Relaxed crystal structures

Cd3(SeO3)2(SeO4) (P21), relaxed in r2SCAN:
{"group": "P2_1", "cell": {"a": 8.356, "b": 5.379, "c": 10.81, "beta": 108.69}, "sites": [["Cd", "2a", 0.0059, 0, 0.374], ["Cd", "2a", 0.0298, 0.0138, 0.8859], ["Cd", "2a", 0.3632, 0.978, 0.6988], ["Se", "2a", 0.2515, 0.4746, 0.4543], ["Se", "2a", 0.2718, 0.5368, 0.9289], ["Se", "2a", 0.3462, 0.9923, 0.2173], ["O", "2a", 0.0873, 0.386, 0.3217], ["O", "2a", 0.1169, 0.6406, 0.9883], ["O", "2a", 0.1595, 0.7062, 0.5209], ["O", "2a", 0.1599, 0.327, 0.8122], ["O", "2a", 0.2126, 0.8502, 0.2769], ["O", "2a", 0.2201, 0.2367, 0.5496], ["O", "2a", 0.2505, 0.155, 0.0868], ["O", "2a", 0.2592, 0.7919, 0.833], ["O", "2a", 0.4627, 0.1838, 0.3322], ["O", "2a", 0.4711, 0.7841, 0.1828]]}

Cs2CdZrSe4 (Fddd), relaxed in r2SCAN:
{"group": "Fddd", "origin": 2, "cell": {"a": 6.556, "b": 19.127, "c": 27.76}, "sites": [["Zr", "8a", 0.125, 0.125, 0.125], ["Cd", "8b", 0.125, 0.125, 0.625], ["Cs", "16g", 0.125, 0.125, 0.4717], ["Se", "32h", 0.3589, 0.1995, 0.1769]]}

Cs2CdZrSe4 (Fddd), relaxed in r2SCAN:
{"group": "Fddd", "origin": 2, "cell": {"a": 6.354, "b": 14.914, "c": 25.692}, "sites": [["Zr", "8a", 0.125, 0.125, 0.125], ["Cd", "8b", 0.125, 0.125, 0.625], ["Cs", "16g", 0.125, 0.125, 0.4472], ["Se", "32h", 0.8891, 0.2248, 0.1801]]}

RbYCdSe3 (Cmcm), relaxed in r2SCAN:
{"group": "Cmcm", "cell": {"a": 4.262, "b": 15.389, "c": 11.137}, "sites": [["Rb", "4c", 0, 0.7445, 0.25], ["Y", "4a", 0, 0, 0], ["Cd", "4c", 0, 0.4597, 0.25], ["Se", "8f", 0, 0.3763, 0.0477], ["Se", "4c", 0, 0.0648, 0.25]]}

CsLuCdSe3 (Cmcm), relaxed in r2SCAN:
{"group": "Cmcm", "cell": {"a": 4.212, "b": 16.138, "c": 11.027}, "sites": [["Cs", "4c", 0, 0.7432, 0.25], ["Lu", "4a", 0, 0, 0], ["Cd", "4c", 0, 0.4573, 0.25], ["Se", "8f", 0, 0.3834, 0.0415], ["Se", "4c", 0, 0.0581, 0.25]]}
